Relaxed crystal structures

Ba3P2S8 (R-3m), relaxed in r2SCAN+rVV10:
{"group": "R-3m", "cell": {"a": 6.584, "c": 26.023}, "sites": [["Ba", "3a", 0, 0, 0], ["Ba", "6c", 0, 0, 0.213], ["P", "6c", 0, 0, 0.4093], ["S", "6c", 0, 0, 0.3316], ["S", "18h", 0.8311, 0.1689, 0.4352]]}
